Relaxed surfaces of AuAgSb2Te2 (Cc)

Miller indices refer to the conventional cell with roughly a = 12.0 Å, b = 4.6 Å, c = 12.5 Å, beta = 104.3°. A slab's termination, or an adsorbate's site, needn't be the most stable one. Unless it was free, the lattice is the bulk crystal's, which may come from another functional.

A (110) slab (6 Ag, 6 Au, 12 Sb and 12 Te atoms), relaxed in r2SCAN+rVV10 with the first 12 atoms held:
36
Lattice="6.4272 0 0 -2.8829 12.1952 0 0 0 26.0535" pbc="T T F"
Te 3.348 1.777 11.444
Au 3.469 4.489 11.476
Sb 3.947 7.09 12.027
Sb 3.674 10.981 12.234
Ag 0.766 1.474 12.543
Te 1.343 7.741 12.924
Te 0.675 4.168 13.219
Au 1.293 10.413 13.405
Sb 4.743 0.84 13.721
Sb 4.445 4.725 13.996
Te -1.243 10.153 14.473
Ag -1.463 7.386 14.609
Te 4.828 1.928 7.019
Au 5.117 4.487 7.682
Sb -0.822 7.154 7.926
Sb -1.202 11.308 7.858
Ag 2.382 1.739 8.384
Te 3.051 7.983 8.722
Te 2.281 4.457 8.995
Au 2.931 10.648 9.077
Sb -0.153 1.098 9.303
Sb -0.249 5.049 10.097
Te 0.375 10.488 10.059
Ag 0.22 7.747 10.389
Au 1.819 4.143 15.701
Te 1.745 1.436 15.816
Sb 2.266 6.762 16.048
Sb 2.21 10.719 16.637
Ag 5.567 1.237 16.809
Te -0.24 7.471 17.155
Te 5.421 3.896 17.398
Au -0.223 10.145 17.615
Sb 3.228 0.537 18.06
Sb 2.842 4.603 18.147
Ag 3.454 7.339 18.448
Te 3.772 10.019 18.9

A (110) slab (12 Ag, 12 Au, 24 Sb and 24 Te atoms), relaxed in r2SCAN+rVV10 with the first 28 atoms held:
72
Lattice="12.5313 0 0 2.9572 12.5096 0 0 0 27.1329" pbc="T T F"
Te 11.645 3.469 11.308
Te 13.124 9.724 11.308
Ag 9.003 4.318 11.444
Ag 10.482 10.573 11.444
Te 2.437 2.588 12.524
Te 3.916 8.842 12.524
Au 5.049 1.846 12.555
Au 6.528 8.101 12.555
Sb 7.47 0.783 13.106
Sb 8.949 7.037 13.106
Sb 11.32 0.153 13.314
Sb 12.799 6.408 13.314
Ag 2.737 5.17 13.622
Ag 4.216 11.425 13.622
Te 8.703 3.167 14.004
Te 10.182 9.421 14.004
Te 5.38 4.639 14.299
Te 6.858 10.894 14.299
Au 11.315 2.6 14.484
Au 12.793 8.855 14.484
Sb 1.205 1.445 14.8
Sb 2.683 7.7 14.8
Sb 5.054 0.842 15.075
Sb 6.533 7.097 15.075
Te 11.645 5.129 15.552
Te 13.124 11.384 15.552
Ag 9.003 5.979 15.689
Ag 10.482 12.234 15.689
Te 2.224 1.114 8.127
Te 3.746 7.382 8.144
Au 4.648 0.265 8.744
Au 6.179 6.477 8.75
Ag 11.695 9.628 8.776
Sb 8.62 5.33 8.933
Sb 12.77 4.772 9.045
Sb 14.261 11.066 9.019
Sb 10.1 11.847 8.961
Ag 2.663 3.533 9.479
Ag 4.132 9.818 9.5
Te 8.624 1.546 9.787
Te 10.025 7.628 9.809
Te 5.325 3.008 10.067
Te 6.798 9.267 10.059
Au 11.209 0.952 10.231
Au 12.68 7.183 10.233
Sb 2.629 6.138 10.426
Sb 4.124 12.445 10.463
Sb 6.457 5.331 11.201
Sb 7.914 11.576 11.218
Au 5.068 3.473 16.747
Te 2.45 4.216 16.838
Au 6.572 9.771 16.778
Te 3.95 10.456 16.857
Sb 9.036 8.775 17.147
Sb 7.433 2.302 17.487
Sb 11.408 1.606 17.679
Sb 12.863 7.893 17.688
Ag 1.414 0.526 17.85
Ag 2.865 6.81 17.849
Te 8.778 4.7 18.207
Te 10.274 11.054 18.235
Te 4.043 0.071 18.418
Te 5.5 6.323 18.366
Au 12.868 10.4 18.644
Au 11.384 4.103 18.66
Sb 1.254 2.976 19.081
Sb 2.712 9.264 19.112
Sb 5.227 2.457 19.223
Sb 6.771 8.643 19.21
Ag 9.27 7.375 19.486
Te 10.382 0.276 19.87
Te 11.826 6.51 19.93

A (111) slab (6 Ag, 6 Au, 12 Sb and 12 Te atoms), relaxed in r2SCAN+rVV10 with the first 13 atoms held:
36
Lattice="6.4272 0 0 -1.267 13.274 0 0 0 27.1987" pbc="T T F"
Te 3.348 1.498 11.307
Au 2.909 10.773 12.027
Au 3.469 4.058 12.204
Ag 0.153 7.519 12.2
Ag 0.766 0.86 12.251
Te 0.372 10.185 12.956
Sb 3.476 13.156 13.165
Sb 3.947 6.345 13.558
Te 0.675 3.196 13.753
Te 1.343 6.676 14.616
Sb 4.445 3.475 14.667
Sb 3.674 9.966 14.999
Te 0.465 13.053 15.206
Sb 1.331 0.209 7.31
Te 4.9 3.177 7.272
Ag 2.442 2.531 8.404
Au 4.068 12.845 8.451
Au 5.102 5.472 8.619
Te 1.7 11.732 8.74
Sb -0.053 1.924 9.351
Sb 5.573 7.885 9.701
Te 2.28 4.909 9.877
Te 3.025 8.367 10.764
Sb -0.275 5.091 11.083
Sb 5.26 11.686 11.072
Au 1.269 9.083 15.857
Ag 4.276 12.471 16.034
Au 1.746 2.317 16.111
Ag 5.029 5.885 16.155
Te 5.222 8.584 16.927
Sb 1.901 11.413 17.024
Sb 2.349 4.665 17.283
Te 5.38 1.23 17.899
Ag 4.768 3.885 18.391
Sb 2.727 1.952 18.58
Te 0.209 5.723 18.679

A (112) slab (8 Ag, 8 Au, 16 Sb and 16 Te atoms), relaxed in r2SCAN+rVV10 with the first 20 atoms held:
48
Lattice="6.4272 0 0 0.3489 15.4918 0 0 0 26.9136" pbc="T T F"
Te 2.291 4.841 10.973
Au 4.525 12.608 11.209
Te 3.348 1.168 11.519
Sb 5.563 7.938 11.577
Sb 6.06 4.881 11.928
Te 1.988 11.805 11.96
Ag 0.766 0.313 12.272
Te 2.959 7.991 12.684
Sb 5.092 14.628 12.91
Au 3.469 3.42 13.031
Ag 0.153 6.771 13.899
Sb 5.29 11.08 13.882
Te 0.675 2.196 14.314
Au 2.909 9.963 14.55
Sb 3.947 5.293 14.918
Te 2.081 14.014 14.86
Sb 4.445 2.236 15.269
Te 0.372 9.16 15.301
Ag 5.926 13.16 15.613
Te 1.343 5.346 16.025
Sb 1.287 1.122 7.258
Te 3.927 7.482 7.637
Te 3.439 14.492 7.625
Te 4.987 3.839 8.13
Sb 0.806 10.279 8.132
Au 5.41 0.078 8.282
Sb 1.346 7.538 8.613
Ag 2.495 2.944 8.962
Ag 2.527 12.308 9.033
Te 4.733 10.499 9.435
Au 5.062 6.083 9.7
Sb 6.453 2.095 9.813
Sb 0.403 13.778 10.479
Ag 1.793 9.407 10.603
Au 1.872 0.829 16.337
Sb 3.503 11.998 16.254
Ag 4.971 4.115 17.243
Sb 3.642 8.202 17.227
Te 5.742 15.142 17.517
Au 1.247 7.244 17.925
Sb 2.229 2.738 18.249
Te 0.451 11.179 18.475
Ag 4.296 10.446 18.726
Au 1.365 13.628 18.691
Sb 3.207 15.473 18.723
Te 5.209 6.439 18.788
Te 6.174 2.78 19.371
Sb 2.024 9.167 19.633
